Relaxed structures: P63/mmc WSe2(0001) on Pm-3m RbAu(110)

10 cells of WSe2(0001) on 4 of RbAu(110), with [1-100] along [1-10]; the film is strained by +0.1% and −1.9% in the plane and +0.9% along its normal. The learned potential PET-MAD placed the film on the substrate, for up to three pairs of terminations. DFT then relaxed up to 6 Å on each side of the interface, with the rest of the substrate held and the rest of the film rigid, and the same atoms of each slab alone.

The interface (32 Au, 32 Rb, 80 Se and 40 W atoms), relaxed in r2SCAN+rVV10:
184
Lattice="0 5.7226 0 -16.186 0 0 0 0 60.48" pbc="T T F"
Rb -12.143 2.87 7.059
Rb -8.096 2.87 7.059
Rb -4.05 2.87 7.059
Rb -0.003 2.87 7.059
Au -14.17 0.012 7.241
Au -10.124 0.012 7.241
Au -6.077 0.012 7.241
Au -2.031 0.012 7.241
Au -14.165 2.867 9.912
Au -10.118 2.867 9.912
Au -6.072 2.867 9.912
Au -2.025 2.867 9.912
Rb -12.143 0.004 9.992
Rb -8.096 0.004 9.992
Rb -4.05 0.004 9.992
Rb -0.003 0.004 9.992
Au -14.163 0 12.796
Au -10.116 0 12.796
Au -6.07 0 12.796
Au -2.023 0 12.796
Rb -12.139 2.861 12.796
Rb -8.093 2.861 12.796
Rb -4.046 2.861 12.796
Rb 0 2.861 12.796
Rb -12.139 0 15.658
Rb -8.093 0 15.658
Rb -4.046 0 15.658
Rb 0 0 15.658
Au -14.163 2.861 15.658
Au -10.116 2.861 15.658
Au -6.07 2.861 15.658
Au -2.023 2.861 15.658
Au -14.163 0 18.519
Au -10.116 0 18.519
Au -6.07 0 18.519
Au -2.023 0 18.519
Rb -12.139 2.861 18.519
Rb -8.093 2.861 18.519
Rb -4.046 2.861 18.519
Rb 0 2.861 18.519
Rb -12.139 0 21.38
Rb -8.093 0 21.38
Rb -4.046 0 21.38
Rb 0 0 21.38
Au -14.163 2.861 21.38
Au -10.116 2.861 21.38
Au -6.07 2.861 21.38
Au -2.023 2.861 21.38
Rb -12.138 2.846 24.227
Rb -8.091 2.826 24.229
Rb -4.045 2.842 24.23
Rb 0.001 2.861 24.222
Au -14.166 5.709 24.224
Au -10.116 5.694 24.226
Au -6.068 5.691 24.225
Au -2.016 5.707 24.225
Rb -12.151 0.015 27.021
Rb -4.031 0.001 27.021
Rb -16.179 0.093 27.036
Rb -8.092 5.64 27.024
Au -10.11 2.805 27.092
Au -6.074 2.795 27.097
Au -14.168 2.936 27.074
Au -2.008 2.927 27.076
Se -14.518 1.387 30.13
Se -11.278 1.402 30.146
Se -4.818 1.404 30.148
Se -1.579 1.388 30.131
Se -16.141 4.241 30.134
Se -12.904 4.252 30.137
Se -9.667 4.272 30.137
Se -6.429 4.273 30.137
Se -3.192 4.254 30.137
Se -8.047 1.412 30.154
W -16.141 0.428 31.817
W -12.905 0.433 31.822
W -9.667 0.442 31.83
W -6.429 0.443 31.831
W -3.191 0.434 31.824
W -14.52 3.285 31.806
W -11.28 3.303 31.813
W -8.047 3.315 31.815
W -4.815 3.305 31.814
W -1.576 3.286 31.807
Se -14.525 1.392 33.491
Se -11.289 1.405 33.496
Se -8.048 1.414 33.499
Se -4.807 1.406 33.497
Se -1.57 1.393 33.492
Se -16.14 4.247 33.484
Se -12.907 4.252 33.489
Se -9.668 4.263 33.499
Se -6.428 4.264 33.499
Se -3.188 4.253 33.491
Se -16.143 0.421 36.756
Se -12.906 0.421 36.756
Se -9.669 0.421 36.756
Se -6.432 0.421 36.756
Se -3.195 0.421 36.756
Se -14.525 3.282 36.756
Se -11.288 3.282 36.756
Se -8.05 3.282 36.756
Se -4.813 3.282 36.756
Se -1.576 3.282 36.756
W -14.525 1.382 38.433
W -11.288 1.382 38.433
W -8.05 1.382 38.433
W -4.813 1.382 38.433
W -1.576 1.382 38.433
W -16.144 4.243 38.433
W -12.906 4.243 38.433
W -9.669 4.243 38.433
W -6.432 4.243 38.433
W -3.195 4.243 38.433
Se -16.143 0.421 40.109
Se -12.906 0.421 40.109
Se -9.669 0.421 40.109
Se -6.432 0.421 40.109
Se -3.195 0.421 40.109
Se -14.525 3.282 40.109
Se -11.288 3.282 40.109
Se -8.05 3.282 40.109
Se -4.813 3.282 40.109
Se -1.576 3.282 40.109
Se -14.524 1.375 43.351
Se -11.286 1.375 43.351
Se -8.049 1.375 43.351
Se -4.812 1.375 43.351
Se -1.575 1.375 43.351
Se -16.142 4.236 43.351
Se -12.905 4.236 43.351
Se -9.668 4.236 43.351
Se -6.431 4.236 43.351
Se -3.193 4.236 43.351
W -16.142 0.414 45.028
W -12.905 0.414 45.028
W -9.668 0.414 45.028
W -6.431 0.414 45.028
W -3.193 0.414 45.028
W -14.524 3.275 45.028
W -11.287 3.275 45.028
W -8.049 3.275 45.028
W -4.812 3.275 45.028
W -1.575 3.275 45.028
Se -14.523 1.375 46.705
Se -11.286 1.375 46.705
Se -8.049 1.375 46.705
Se -4.812 1.375 46.705
Se -1.575 1.375 46.705
Se -16.142 4.236 46.705
Se -12.905 4.236 46.705
Se -9.668 4.236 46.705
Se -6.43 4.236 46.705
Se -3.193 4.236 46.705
Se -16.141 0.406 50.017
Se -12.904 0.406 50.017
Se -9.667 0.406 50.017
Se -6.429 0.406 50.017
Se -3.192 0.406 50.017
Se -14.523 3.268 50.017
Se -11.285 3.268 50.017
Se -8.048 3.268 50.017
Se -4.811 3.268 50.017
Se -1.574 3.268 50.017
W -14.523 1.368 51.689
W -11.285 1.368 51.689
W -8.048 1.368 51.689
W -4.811 1.368 51.689
W -1.574 1.368 51.689
W -16.141 4.23 51.689
W -12.904 4.23 51.689
W -9.667 4.23 51.689
W -6.43 4.23 51.689
W -3.192 4.23 51.689
Se -16.138 0.408 53.363
Se -12.901 0.408 53.363
Se -9.664 0.408 53.363
Se -6.427 0.408 53.363
Se -3.189 0.408 53.363
Se -14.52 3.269 53.363
Se -11.283 3.269 53.363
Se -8.045 3.269 53.363
Se -4.808 3.269 53.363
Se -1.571 3.269 53.363

The strained slab of P63/mmc WSe2(0001) alone (80 Se and 40 W atoms), relaxed in r2SCAN+rVV10:
120
Lattice="0 5.7226 0 -16.186 0 0 0 0 38.4" pbc="T T F"
Se -14.524 1.395 7.566
Se -11.286 1.395 7.566
Se -8.049 1.395 7.567
Se -4.812 1.395 7.566
Se -1.575 1.395 7.567
Se -16.142 4.257 7.566
Se -12.905 4.256 7.567
Se -9.668 4.255 7.566
Se -6.431 4.256 7.566
Se -3.194 4.256 7.566
W -16.144 0.435 9.241
W -12.906 0.435 9.242
W -9.669 0.434 9.241
W -6.432 0.434 9.242
W -3.195 0.434 9.242
W -14.525 3.296 9.242
W -11.288 3.296 9.241
W -8.051 3.296 9.242
W -4.814 3.296 9.241
W -1.576 3.296 9.241
Se -14.525 1.395 10.914
Se -11.287 1.395 10.914
Se -8.05 1.395 10.914
Se -4.813 1.396 10.914
Se -1.576 1.396 10.914
Se -16.144 4.257 10.914
Se -12.906 4.257 10.915
Se -9.669 4.257 10.914
Se -6.431 4.256 10.914
Se -3.194 4.257 10.914
Se -16.148 0.401 14.227
Se -12.911 0.401 14.227
Se -9.674 0.401 14.227
Se -6.436 0.401 14.227
Se -3.199 0.401 14.227
Se -14.529 3.262 14.227
Se -11.292 3.262 14.227
Se -8.055 3.262 14.227
Se -4.818 3.262 14.227
Se -1.581 3.262 14.227
W -14.529 1.362 15.904
W -11.292 1.362 15.904
W -8.055 1.362 15.904
W -4.818 1.362 15.904
W -1.581 1.362 15.904
W -16.148 4.223 15.904
W -12.911 4.223 15.904
W -9.674 4.223 15.904
W -6.436 4.223 15.904
W -3.199 4.223 15.904
Se -16.148 0.401 17.581
Se -12.911 0.401 17.581
Se -9.673 0.401 17.581
Se -6.436 0.401 17.581
Se -3.199 0.401 17.581
Se -14.529 3.263 17.581
Se -11.292 3.263 17.581
Se -8.055 3.263 17.581
Se -4.817 3.263 17.581
Se -1.58 3.263 17.581
Se -14.528 1.355 20.822
Se -11.291 1.355 20.822
Se -8.054 1.355 20.822
Se -4.816 1.355 20.822
Se -1.579 1.355 20.822
Se -16.147 4.217 20.822
Se -12.909 4.217 20.822
Se -9.672 4.217 20.822
Se -6.435 4.217 20.822
Se -3.198 4.217 20.822
W -16.147 0.394 22.499
W -12.909 0.394 22.499
W -9.672 0.394 22.499
W -6.435 0.394 22.499
W -3.198 0.394 22.499
W -14.528 3.256 22.499
W -11.291 3.256 22.499
W -8.054 3.256 22.499
W -4.816 3.256 22.499
W -1.579 3.256 22.499
Se -14.528 1.355 24.176
Se -11.291 1.355 24.176
Se -8.053 1.355 24.176
Se -4.816 1.355 24.176
Se -1.579 1.355 24.176
Se -16.146 4.216 24.176
Se -12.909 4.216 24.176
Se -9.672 4.216 24.176
Se -6.435 4.216 24.176
Se -3.198 4.216 24.176
Se -16.146 0.387 27.489
Se -12.908 0.387 27.489
Se -9.671 0.387 27.489
Se -6.434 0.387 27.489
Se -3.197 0.387 27.489
Se -14.527 3.248 27.489
Se -11.29 3.248 27.489
Se -8.053 3.248 27.489
Se -4.815 3.248 27.489
Se -1.578 3.248 27.489
W -14.527 1.349 29.16
W -11.29 1.349 29.16
W -8.053 1.349 29.16
W -4.815 1.349 29.16
W -1.578 1.349 29.16
W -16.146 4.21 29.16
W -12.908 4.21 29.16
W -9.671 4.21 29.16
W -6.434 4.21 29.16
W -3.197 4.21 29.16
Se -16.143 0.389 30.834
Se -12.905 0.389 30.834
Se -9.668 0.389 30.834
Se -6.431 0.389 30.834
Se -3.194 0.389 30.834
Se -14.524 3.25 30.834
Se -11.287 3.25 30.834
Se -8.05 3.25 30.834
Se -4.812 3.25 30.834
Se -1.575 3.25 30.834
